Relaxed structures from a DFT study of Al on W's site at the coherent twin boundary on (112) in W (Im-3m)

They can include metastable forms and reference structures, such as a clean host or a free molecule. Learned potentials proposed many of the starting structures, and made any amorphous part.

A guest at one site (AlW167), relaxed in r2SCAN with the slip held:
168
Lattice="0 -8.9631 0 8.2331 4.4815 0 0 0 36.4246" pbc="T T T"
W 0.914 -6.722 1.214
W 3.66 -6.722 1.216
W 0.915 -2.241 1.215
W 3.658 -2.241 1.215
W 6.404 -2.241 1.215
W 6.403 2.241 1.216
W 0.003 -4.481 2.511
W 2.748 -4.482 2.508
W 5.492 -4.479 2.509
W 0.003 -0.001 2.511
W 2.748 0 2.508
W 5.492 -0.002 2.509
W 1.836 -6.722 3.804
W 1.836 -2.241 3.808
W 4.579 -2.241 3.807
W 7.324 -2.241 3.802
W 4.579 2.241 3.813
W 7.323 2.241 3.803
W 0.925 -4.477 5.086
W 3.672 -4.484 5.089
W 6.415 -4.481 5.095
W 0.925 -0.005 5.086
W 3.672 0.003 5.089
W 6.415 -0.001 5.095
W 0.006 -6.722 6.385
W 2.731 -6.722 6.397
W 2.742 -2.241 6.395
W 5.482 -2.241 6.388
W 5.499 2.241 6.394
W 8.23 2.241 6.393
W 1.835 -4.477 7.655
W 4.578 -4.488 7.653
W 7.333 -4.463 7.67
W 1.835 -0.004 7.655
W 4.578 0.006 7.653
W 7.333 -0.019 7.67
Al 0.869 -6.722 9.022
W 3.664 -6.722 9.022
W 0.896 -2.241 9.022
W 3.667 -2.241 9.022
W 6.334 -2.241 9.022
W 6.396 2.241 9.022
W 1.835 -4.477 10.39
W 4.578 -4.488 10.391
W 7.333 -4.463 10.375
W 1.835 -0.004 10.39
W 4.578 0.006 10.391
W 7.333 -0.019 10.375
W 2.731 -6.722 11.647
W 0.006 -6.722 11.66
W 2.742 -2.241 11.65
W 5.482 -2.241 11.657
W 5.499 2.241 11.651
W 8.23 2.241 11.652
W 6.415 -4.481 12.95
W 6.415 -0.001 12.95
W 0.925 -4.477 12.959
W 3.672 -4.484 12.955
W 0.925 -0.005 12.959
W 3.672 0.003 12.955
W 1.836 -6.722 14.241
W 1.836 -2.241 14.236
W 4.579 -2.241 14.238
W 7.324 -2.241 14.243
W 4.579 2.241 14.232
W 7.323 2.241 14.242
W 0.003 -4.481 15.534
W 2.748 -4.482 15.536
W 5.492 -4.479 15.536
W 0.003 -0.001 15.534
W 2.748 0 15.536
W 5.492 -0.002 15.536
W 0.914 -6.722 16.831
W 3.66 -6.722 16.829
W 0.915 -2.241 16.829
W 3.658 -2.241 16.83
W 6.404 -2.241 16.829
W 6.403 2.241 16.829
W 1.828 -4.482 18.125
W 4.573 -4.481 18.126
W 7.316 -4.482 18.126
W 1.828 0 18.125
W 4.573 0 18.126
W 7.316 0.001 18.126
W 2.741 -6.722 19.421
W 2.741 -2.241 19.421
W 5.485 -2.241 19.42
W 8.23 -2.241 19.42
W 5.485 2.241 19.422
W 8.23 2.241 19.42
W 0.91 -4.481 20.717
W 3.654 -4.482 20.716
W 6.399 -4.482 20.717
W 0.91 0 20.717
W 3.654 0 20.716
W 6.399 0.001 20.717
W 1.822 -6.722 22.013
W 1.822 -2.241 22.013
W 4.567 -2.241 22.012
W 7.311 -2.241 22.013
W 4.567 2.241 22.012
W 7.311 2.241 22.013
W 2.734 -4.482 23.299
W 5.478 -4.482 23.3
W 8.223 -4.481 23.3
W 2.734 0 23.299
W 5.478 0 23.3
W 8.223 0 23.3
W 0.918 -6.722 24.6
W 3.661 -6.722 24.6
W 0.918 -2.241 24.6
W 3.662 -2.241 24.6
W 6.407 -2.241 24.6
W 6.406 2.241 24.6
W 1.827 -4.481 25.865
W 4.572 -4.482 25.864
W 7.316 -4.482 25.864
W 1.827 0 25.865
W 4.572 0 25.864
W 7.316 0 25.864
W 0.021 -6.722 27.235
W 2.767 -6.722 27.235
W 0.021 -2.241 27.235
W 2.766 -2.241 27.235
W 5.511 -2.241 27.235
W 5.51 2.241 27.235
W 1.827 -4.481 28.605
W 4.572 -4.482 28.606
W 7.316 -4.482 28.605
W 1.827 0 28.605
W 4.572 0 28.606
W 7.316 0 28.605
W 0.918 -6.722 29.869
W 3.661 -6.722 29.869
W 0.918 -2.241 29.87
W 3.662 -2.241 29.869
W 6.407 -2.241 29.869
W 6.406 2.241 29.87
W 2.734 -4.482 31.17
W 5.478 -4.482 31.17
W 8.223 -4.481 31.169
W 2.734 0 31.17
W 5.478 0 31.17
W 8.223 0 31.169
W 1.822 -6.722 32.457
W 1.822 -2.241 32.456
W 4.567 -2.241 32.457
W 7.311 -2.241 32.456
W 4.567 2.241 32.457
W 7.311 2.241 32.457
W 0.91 -4.481 33.753
W 3.654 -4.482 33.753
W 6.399 -4.482 33.753
W 0.91 0 33.753
W 3.654 0 33.753
W 6.399 0.001 33.753
W 2.741 -6.722 35.048
W 2.741 -2.241 35.048
W 5.485 -2.241 35.049
W 8.23 -2.241 35.049
W 5.485 2.241 35.048
W 8.23 2.241 35.049
W 1.828 -4.482 36.345
W 4.573 -4.481 36.344
W 7.316 -4.482 36.343
W 1.828 0 36.345
W 4.573 0 36.344
W 7.316 0.001 36.343

A guest at one site (AlW167), relaxed in r2SCAN with the slip held:
168
Lattice="0 -8.9631 0 8.2331 4.4815 0 0 0 36.4246" pbc="T T T"
W 0.914 -6.722 1.217
W 3.659 -6.723 1.217
W 0.914 -2.241 1.217
W 3.659 -2.24 1.217
W 6.405 -2.243 1.217
W 6.405 2.243 1.217
W 0.001 -4.482 2.509
W 2.749 -4.482 2.514
W 5.492 -4.482 2.513
W 0.006 0 2.512
W 2.748 0 2.507
W 5.485 0 2.522
W 1.839 -6.716 3.804
W 1.839 -2.247 3.804
W 4.587 -2.234 3.804
W 7.324 -2.238 3.805
W 4.587 2.234 3.804
W 7.324 2.238 3.805
W 0.92 -4.482 5.093
W 3.679 -4.482 5.091
W 6.41 -4.482 5.094
W 0.919 0 5.074
W 3.65 0 5.131
W 6.435 0 5.097
W 0.021 -6.755 6.409
W 2.76 -6.7 6.382
W 2.76 -2.263 6.382
W 0.021 -2.208 6.409
W 5.498 -2.239 6.389
W 5.498 2.239 6.389
W 1.843 -4.482 7.641
Al 1.873 0 7.627
W 4.605 -4.482 7.664
W 7.306 -4.482 7.661
W 4.637 0 7.656
W 7.339 0 7.658
W 0.894 -6.711 9.032
W 3.637 -6.741 8.999
W 0.894 -2.252 9.032
W 3.637 -2.222 8.999
W 6.392 -2.241 9.035
W 6.392 2.241 9.035
W 1.814 0 10.341
W 1.823 -4.482 10.381
W 4.559 -4.482 10.385
W 7.313 -4.482 10.401
W 4.572 0 10.39
W 7.317 0 10.394
W 2.738 -6.723 11.654
W 2.738 -2.24 11.654
W 5.48 -2.241 11.654
W 8.225 -2.24 11.652
W 5.48 2.241 11.654
W 8.225 2.24 11.652
W 3.66 -4.482 12.945
W 0.921 0 12.937
W 3.659 0 12.94
W 0.921 -4.482 12.95
W 6.406 -4.482 12.954
W 6.408 0 12.955
W 1.834 -6.723 14.237
W 1.834 -2.24 14.237
W 4.578 -2.24 14.239
W 7.323 -2.242 14.238
W 4.578 2.24 14.239
W 7.323 2.242 14.238
W 0.003 -4.482 15.536
W 2.746 -4.482 15.532
W 5.489 -4.482 15.534
W 0.003 0 15.535
W 2.744 0 15.532
W 5.49 0 15.532
W 0.916 -6.722 16.829
W 3.66 -6.723 16.829
W 0.916 -2.241 16.829
W 3.66 -2.24 16.829
W 6.405 -2.241 16.83
W 6.405 2.241 16.83
W 1.832 -4.482 18.125
W 4.575 -4.482 18.124
W 7.319 -4.482 18.124
W 1.832 0 18.124
W 4.575 0 18.125
W 7.319 0 18.124
W 0.002 -6.722 19.42
W 2.746 -6.722 19.42
W 0.002 -2.241 19.42
W 2.746 -2.241 19.42
W 5.49 -2.241 19.42
W 5.49 2.241 19.42
W 0.915 -4.482 20.715
W 3.659 -4.482 20.716
W 6.404 -4.482 20.716
W 0.915 0 20.716
W 3.659 0 20.716
W 6.404 0 20.716
W 1.828 -6.722 22.013
W 1.828 -2.241 22.013
W 4.572 -2.241 22.012
W 7.316 -2.241 22.012
W 4.572 2.241 22.012
W 7.316 2.241 22.012
W 2.739 -4.482 23.299
W 5.484 -4.482 23.299
W 8.229 -4.482 23.3
W 2.739 0 23.299
W 5.484 0 23.3
W 8.228 0 23.3
W 0.922 -6.723 24.6
W 3.666 -6.722 24.6
W 0.922 -2.241 24.6
W 3.666 -2.241 24.6
W 6.41 -2.241 24.6
W 6.41 2.241 24.6
W 1.832 -4.482 25.865
W 4.576 -4.482 25.865
W 7.319 -4.482 25.864
W 1.832 0 25.866
W 4.576 0 25.865
W 7.32 0 25.865
W 0.017 -6.723 27.235
W 2.762 -6.722 27.235
W 0.017 -2.24 27.235
W 2.762 -2.241 27.235
W 5.508 -2.241 27.236
W 5.508 2.241 27.236
W 1.819 -4.482 28.607
W 4.564 -4.482 28.606
W 7.309 -4.482 28.605
W 1.818 0 28.607
W 4.564 0 28.606
W 7.308 0 28.607
W 0.911 -6.722 29.87
W 3.655 -6.722 29.87
W 0.911 -2.241 29.87
W 3.655 -2.241 29.87
W 6.399 -2.24 29.87
W 6.399 2.24 29.87
W 2.728 -4.482 31.171
W 5.472 -4.482 31.17
W 8.216 -4.482 31.172
W 2.728 0 31.171
W 5.471 0 31.171
W 8.216 0 31.171
W 1.817 -6.722 32.457
W 1.817 -2.241 32.457
W 4.561 -2.241 32.459
W 7.306 -2.24 32.458
W 4.561 2.241 32.459
W 7.306 2.24 32.458
W 0.905 -4.482 33.756
W 3.649 -4.482 33.755
W 6.394 -4.482 33.756
W 0.906 0 33.755
W 3.649 0 33.756
W 6.394 0 33.754
W 5.482 -2.241 35.05
W 8.227 -2.24 35.049
W 5.482 2.241 35.05
W 8.227 2.24 35.049
W 2.738 -6.723 35.051
W 2.738 -2.24 35.051
W 1.826 -4.482 36.346
W 4.569 -4.482 36.347
W 7.314 -4.482 36.346
W 1.825 0 36.349
W 4.572 0 36.347
W 7.312 0 36.347

A guest at one site (AlW167), relaxed in r2SCAN with the slip held:
168
Lattice="0 -8.9631 0 8.2331 4.4815 0 0 0 36.4246" pbc="T T T"
W 0.921 -6.722 1.207
W 3.656 -6.722 1.221
W 0.918 -2.241 1.217
W 3.662 -2.241 1.217
W 6.408 -2.241 1.22
W 6.405 2.241 1.213
W 0.005 -4.475 2.505
W 2.753 -4.487 2.504
W 5.488 -4.486 2.506
W 0.005 -0.006 2.505
W 2.753 0.005 2.504
W 5.488 0.004 2.506
W 1.817 -6.722 3.828
W 1.837 -2.241 3.803
W 4.571 -2.241 3.805
W 7.315 -2.241 3.772
W 4.594 2.241 3.809
W 7.312 2.241 3.802
W 0.928 -4.456 5.073
W 3.665 -4.483 5.087
W 6.427 -4.453 5.107
W 0.928 -0.025 5.073
W 3.665 0.002 5.087
W 6.427 -0.029 5.107
W 2.766 -6.722 6.379
W 2.736 -2.241 6.398
W 5.451 -2.241 6.388
Al 8.228 -2.241 6.384
W 5.475 2.241 6.389
W 8.221 2.241 6.385
W 1.798 -4.509 7.63
W 1.798 0.028 7.63
W 4.565 -4.482 7.658
W 7.296 -4.502 7.67
W 4.565 0 7.658
W 7.296 0.021 7.67
W 0.912 -6.722 9.026
W 3.646 -6.722 9.023
W 0.907 -2.241 9.023
W 3.631 -2.241 9.015
W 6.391 -2.241 8.999
W 6.39 2.241 9.016
W 1.846 -4.481 10.386
W 4.589 -4.482 10.391
W 7.336 -4.481 10.395
W 1.846 0 10.386
W 4.589 0 10.391
W 7.336 -0.001 10.395
W 0.003 -2.241 11.648
W 5.496 -2.241 11.647
W 0.003 -6.722 11.653
W 2.747 -6.722 11.653
W 2.747 -2.241 11.656
W 5.493 2.241 11.657
W 0.931 -4.482 12.953
W 3.675 -4.48 12.952
W 6.42 -4.481 12.953
W 0.931 0.001 12.953
W 3.675 -0.002 12.952
W 6.42 -0.001 12.953
W 1.838 -6.722 14.24
W 1.838 -2.241 14.24
W 4.583 -2.241 14.24
W 7.328 -2.241 14.24
W 4.582 2.241 14.241
W 7.328 2.241 14.24
W 0.005 -4.481 15.538
W 2.75 -4.481 15.537
W 5.493 -4.481 15.537
W 0.005 0 15.538
W 2.75 -0.001 15.537
W 5.493 0 15.537
W 0.916 -6.722 16.831
W 3.66 -6.722 16.832
W 0.916 -2.241 16.832
W 3.66 -2.241 16.831
W 6.404 -2.241 16.832
W 6.404 2.241 16.832
W 1.828 -4.482 18.127
W 4.573 -4.482 18.127
W 7.316 -4.481 18.127
W 1.828 0 18.127
W 4.573 0 18.127
W 7.316 0 18.127
W 2.74 -6.722 19.422
W 2.74 -2.241 19.422
W 5.484 -2.241 19.422
W 8.229 -2.241 19.422
W 5.485 2.241 19.422
W 8.229 2.241 19.423
W 0.908 -4.482 20.718
W 3.652 -4.482 20.718
W 6.396 -4.482 20.718
W 0.908 0 20.718
W 3.652 0 20.718
W 6.396 0 20.718
W 1.819 -6.722 22.014
W 1.819 -2.241 22.013
W 4.564 -2.241 22.014
W 7.308 -2.241 22.014
W 4.563 2.241 22.014
W 7.308 2.241 22.014
W 2.73 -4.482 23.301
W 5.474 -4.481 23.301
W 8.219 -4.482 23.301
W 2.73 0 23.301
W 5.474 0 23.301
W 8.219 0 23.301
W 0.912 -6.722 24.601
W 3.656 -6.722 24.601
W 0.912 -2.241 24.601
W 3.656 -2.241 24.601
W 6.4 -2.241 24.601
W 6.401 2.241 24.601
W 1.82 -4.481 25.865
W 4.564 -4.482 25.866
W 7.309 -4.481 25.865
W 1.82 0 25.865
W 4.564 0 25.866
W 7.309 0 25.865
W 0.012 -6.722 27.235
W 2.757 -6.722 27.236
W 0.014 -2.241 27.237
W 2.757 -2.241 27.235
W 5.502 -2.241 27.237
W 5.502 2.241 27.237
W 1.828 -4.482 28.605
W 4.574 -4.482 28.606
W 7.317 -4.482 28.606
W 1.828 0 28.605
W 4.574 0 28.606
W 7.317 0 28.606
W 0.921 -6.722 29.871
W 3.664 -6.722 29.871
W 0.921 -2.241 29.87
W 3.664 -2.241 29.871
W 6.409 -2.241 29.87
W 6.409 2.241 29.87
W 2.74 -4.481 31.17
W 5.483 -4.482 31.17
W 8.228 -4.482 31.169
W 2.74 0 31.17
W 5.483 0.001 31.17
W 8.228 0.001 31.169
W 1.827 -6.722 32.457
W 1.827 -2.241 32.458
W 4.573 -2.241 32.458
W 7.317 -2.241 32.456
W 4.573 2.241 32.457
W 7.317 2.241 32.458
W 0.917 -4.482 33.754
W 3.66 -4.482 33.753
W 6.406 -4.482 33.752
W 0.917 0.001 33.754
W 3.66 0 33.753
W 6.406 0.001 33.752
W 0.004 -2.241 35.05
W 2.747 -2.241 35.05
W 5.492 -2.241 35.049
W 0.001 -6.722 35.053
W 2.75 -6.722 35.051
W 5.491 2.241 35.051
W 1.835 -4.483 36.344
W 4.581 -4.479 36.344
W 7.322 -4.482 36.345
W 1.835 0.001 36.344
W 4.581 -0.003 36.344
W 7.322 0 36.345

A guest at one site (AlW167), relaxed in r2SCAN with the slip held:
168
Lattice="0 -8.9631 0 8.2331 4.4815 0 0 0 36.4246" pbc="T T T"
Al 0.917 -6.722 1.212
W 3.688 -6.722 1.211
W 0.916 -2.241 1.212
W 3.669 -2.241 1.217
W 6.38 -2.241 1.212
W 6.396 2.241 1.205
W 2.73 -4.508 2.49
W 5.494 -4.481 2.509
W 2.73 0.026 2.49
W 5.494 0 2.509
W 8.226 0.026 2.515
W 8.226 4.456 2.515
W 1.842 -6.722 3.822
W 1.845 -2.241 3.801
W 4.565 -2.241 3.795
W 7.345 -2.241 3.772
W 4.586 2.241 3.801
W 7.324 2.241 3.798
W 0.923 -4.477 5.087
W 3.671 -4.477 5.088
W 6.409 -4.477 5.089
W 0.923 -0.005 5.087
W 3.671 -0.004 5.088
W 6.409 -0.004 5.089
W 2.739 -6.722 6.381
W 2.744 -2.241 6.385
W 5.493 -2.241 6.376
W 8.227 -2.241 6.389
W 5.487 2.241 6.379
W 8.231 2.241 6.381
W 1.833 -4.481 7.647
W 4.575 -4.484 7.647
W 7.32 -4.481 7.649
W 1.833 0 7.647
W 4.575 0.002 7.647
W 7.32 0 7.649
W 0.902 -6.722 9.017
W 3.648 -6.722 9.015
W 0.903 -2.241 9.019
W 3.648 -2.241 9.017
W 6.39 -2.241 9.017
W 6.392 2.241 9.018
W 1.837 -4.481 10.39
W 4.582 -4.481 10.39
W 7.325 -4.481 10.39
W 1.837 -0.001 10.39
W 4.582 0 10.39
W 7.325 -0.001 10.39
W 0 -6.722 11.654
W 2.744 -6.722 11.652
W 2.744 -2.241 11.653
W 5.488 -2.241 11.653
W 5.488 2.241 11.652
W 8.232 2.241 11.653
W 0.926 -4.482 12.954
W 3.671 -4.481 12.954
W 6.415 -4.481 12.955
W 0.926 0 12.954
W 3.671 0 12.954
W 6.415 0 12.955
W 1.837 -6.722 14.241
W 1.837 -2.241 14.241
W 4.581 -2.241 14.241
W 7.325 -2.241 14.241
W 4.581 2.241 14.241
W 7.325 2.241 14.241
W 0.004 -4.482 15.538
W 2.748 -4.481 15.537
W 5.493 -4.481 15.538
W 0.004 0 15.538
W 2.748 0 15.537
W 5.493 0 15.538
W 0.917 -6.722 16.832
W 3.661 -6.722 16.833
W 0.916 -2.241 16.832
W 3.66 -2.241 16.833
W 6.405 -2.241 16.833
W 6.405 2.241 16.832
W 1.83 -4.482 18.128
W 4.574 -4.482 18.128
W 7.319 -4.481 18.128
W 1.83 0 18.128
W 4.574 0 18.128
W 7.319 0 18.128
W 2.743 -6.722 19.423
W 2.743 -2.241 19.423
W 5.487 -2.241 19.423
W 8.232 -2.241 19.423
W 5.487 2.241 19.423
W 8.232 2.241 19.423
W 0.911 -4.481 20.719
W 3.655 -4.481 20.718
W 6.399 -4.482 20.718
W 0.911 0 20.719
W 3.655 0 20.718
W 6.399 0 20.718
W 1.823 -6.722 22.015
W 1.822 -2.241 22.015
W 4.567 -2.241 22.015
W 7.311 -2.241 22.015
W 4.567 2.241 22.015
W 7.311 2.241 22.015
W 2.733 -4.482 23.302
W 5.478 -4.482 23.301
W 8.222 -4.481 23.301
W 2.733 0 23.302
W 5.478 0 23.301
W 8.222 0 23.301
W 0.914 -6.722 24.602
W 3.659 -6.722 24.601
W 0.915 -2.241 24.602
W 3.659 -2.241 24.602
W 6.404 -2.241 24.603
W 6.404 2.241 24.602
W 1.822 -4.482 25.866
W 4.567 -4.482 25.865
W 7.311 -4.482 25.867
W 1.822 0 25.866
W 4.567 0 25.865
W 7.311 0.001 25.867
W 0.013 -6.722 27.239
W 2.756 -6.722 27.237
W 0.012 -2.241 27.238
W 2.756 -2.241 27.238
W 5.502 -2.241 27.238
W 5.5 2.241 27.236
W 1.824 -4.482 28.609
W 4.569 -4.482 28.606
W 7.314 -4.483 28.607
W 1.824 0 28.609
W 4.569 0 28.606
W 7.314 0.001 28.607
W 0.914 -6.722 29.875
W 3.663 -6.722 29.873
W 0.917 -2.241 29.873
W 3.66 -2.241 29.873
W 6.404 -2.241 29.873
W 6.404 2.241 29.875
W 2.736 -4.483 31.172
W 5.481 -4.479 31.173
W 8.224 -4.482 31.174
W 2.736 0.001 31.172
W 5.481 -0.002 31.173
W 8.224 0 31.174
W 1.826 -6.722 32.455
W 1.824 -2.241 32.463
W 4.566 -2.241 32.464
W 7.314 -2.241 32.463
W 4.562 2.241 32.468
W 7.311 2.241 32.459
W 0.914 -4.476 33.754
W 3.66 -4.486 33.752
W 6.398 -4.486 33.753
W 0.914 -0.005 33.754
W 3.66 0.005 33.752
W 6.398 0.004 33.753
W 5.481 -2.241 35.048
W 8.226 -2.241 35.027
W 8.223 2.241 35.048
W 2.722 -6.722 35.079
W 2.744 -2.241 35.052
W 5.504 2.241 35.054
W 1.84 -4.457 36.332
W 4.574 -4.482 36.338
W 1.84 -0.025 36.332
W 4.574 0 36.338
W 7.338 -4.455 36.358
W 7.338 -0.027 36.358

A guest at one site (AlW167), relaxed in r2SCAN with the slip held:
168
Lattice="0 -8.9631 0 8.2331 4.4815 0 0 0 36.4246" pbc="T T T"
W 0.905 -6.697 1.22
W 3.641 -6.749 1.194
W 0.905 -2.266 1.22
W 3.641 -2.214 1.194
W 6.406 -2.241 1.213
W 6.406 2.241 1.213
W 0.003 -4.482 2.501
W 2.757 -4.482 2.504
W 5.477 -4.482 2.498
W 0.024 0 2.474
W 2.752 0 2.525
W 5.499 0 2.504
W 1.834 -6.718 3.8
W 1.834 -2.245 3.8
W 4.582 -2.244 3.8
W 7.32 -2.245 3.802
W 4.582 2.244 3.8
W 7.32 2.245 3.802
W 0.924 -4.482 5.081
W 3.67 -4.482 5.085
W 6.419 -4.482 5.077
W 0.92 0 5.089
W 3.669 0 5.08
W 6.414 0 5.08
W 2.741 -6.723 6.383
W 2.741 -2.241 6.383
W 5.484 -2.239 6.385
W 8.229 -2.242 6.385
W 5.484 2.239 6.385
W 8.229 2.242 6.385
W 1.834 -4.482 7.648
W 4.579 -4.482 7.646
W 7.321 -4.482 7.648
W 1.837 0 7.642
W 4.577 0 7.648
W 7.323 0 7.649
W 0.904 -6.723 9.019
W 3.648 -6.722 9.021
W 0.904 -2.24 9.019
W 3.648 -2.241 9.021
W 6.392 -2.24 9.02
W 6.392 2.24 9.02
W 1.839 -4.482 10.391
W 4.582 -4.482 10.39
W 7.326 -4.482 10.391
W 1.838 0 10.389
W 4.583 0 10.391
W 7.328 0 10.39
W 0.001 -6.722 11.654
W 2.745 -6.723 11.654
W 0.001 -2.241 11.654
W 2.745 -2.24 11.654
W 5.49 -2.241 11.655
W 5.49 2.241 11.655
W 0.927 -4.482 12.955
W 3.672 -4.482 12.955
W 6.416 -4.482 12.955
W 0.927 0 12.955
W 3.672 0 12.955
W 6.416 0 12.955
W 1.838 -6.722 14.242
W 1.838 -2.241 14.242
W 4.582 -2.241 14.242
W 7.326 -2.241 14.242
W 4.582 2.241 14.242
W 7.326 2.241 14.242
W 0.005 -4.482 15.538
W 2.749 -4.482 15.539
W 5.493 -4.482 15.538
W 0.005 0 15.538
W 2.749 0 15.538
W 5.493 0 15.538
W 0.917 -6.722 16.833
W 3.661 -6.722 16.833
W 0.917 -2.241 16.833
W 3.661 -2.241 16.833
W 6.405 -2.241 16.833
W 6.405 2.241 16.833
W 1.83 -4.482 18.128
W 4.574 -4.482 18.128
W 7.318 -4.482 18.129
W 1.83 0 18.128
W 4.574 0 18.128
W 7.318 0 18.129
W 2.743 -6.722 19.424
W 2.743 -2.241 19.424
W 5.487 -2.241 19.424
W 8.231 -2.241 19.424
W 5.487 2.241 19.424
W 8.231 2.241 19.424
W 0.91 -4.482 20.718
W 3.654 -4.482 20.719
W 6.399 -4.482 20.719
W 0.91 0 20.719
W 3.654 0 20.719
W 6.399 0 20.718
W 1.822 -6.722 22.015
W 1.822 -2.241 22.015
W 4.566 -2.241 22.015
W 7.31 -2.241 22.015
W 4.566 2.241 22.015
W 7.31 2.241 22.015
W 2.732 -4.482 23.302
W 5.476 -4.482 23.302
W 8.22 -4.482 23.302
W 2.732 0 23.302
W 5.476 0 23.302
W 8.221 0 23.302
W 0.914 -6.723 24.603
W 3.658 -6.722 24.603
W 0.914 -2.24 24.603
W 3.658 -2.241 24.603
W 6.402 -2.24 24.602
W 6.402 2.24 24.602
W 1.821 -4.482 25.866
W 4.564 -4.482 25.867
W 7.309 -4.482 25.866
W 1.821 0 25.868
W 4.566 0 25.866
W 7.31 0 25.867
W 0.011 -6.722 27.236
W 2.755 -6.723 27.238
W 0.011 -2.241 27.236
W 2.755 -2.24 27.238
W 5.5 -2.241 27.237
W 5.5 2.241 27.237
W 1.825 -4.482 28.609
W 4.569 -4.482 28.608
W 7.315 -4.482 28.609
W 1.822 0 28.615
W 4.571 0 28.609
W 7.313 0 28.611
W 0.918 -6.723 29.874
W 3.663 -6.723 29.872
W 0.918 -2.241 29.874
W 3.663 -2.24 29.872
W 6.408 -2.242 29.872
W 6.408 2.242 29.872
W 2.735 -4.482 31.176
W 5.478 -4.482 31.177
W 8.223 -4.482 31.177
W 2.739 0 31.168
W 5.473 0 31.18
W 8.223 0 31.172
W 1.825 -6.718 32.457
W 1.825 -2.245 32.457
W 4.572 -2.237 32.455
W 7.31 -2.237 32.457
W 4.572 2.237 32.455
W 7.31 2.237 32.457
W 0.907 0 33.731
W 0.903 -4.482 33.753
W 3.656 -4.482 33.756
W 6.394 -4.482 33.753
W 3.635 0 33.783
W 6.415 0 33.759
W 2.755 -6.697 35.037
W 2.755 -2.266 35.037
W 5.487 -2.241 35.044
W 5.487 2.241 35.044
W 0.018 -6.749 35.063
W 0.018 -2.214 35.063
W 1.83 -4.482 36.341
W 4.582 -4.482 36.346
W 7.292 -4.482 36.342
Al 1.83 0 36.341
W 4.6 0 36.339
W 7.31 0 36.335
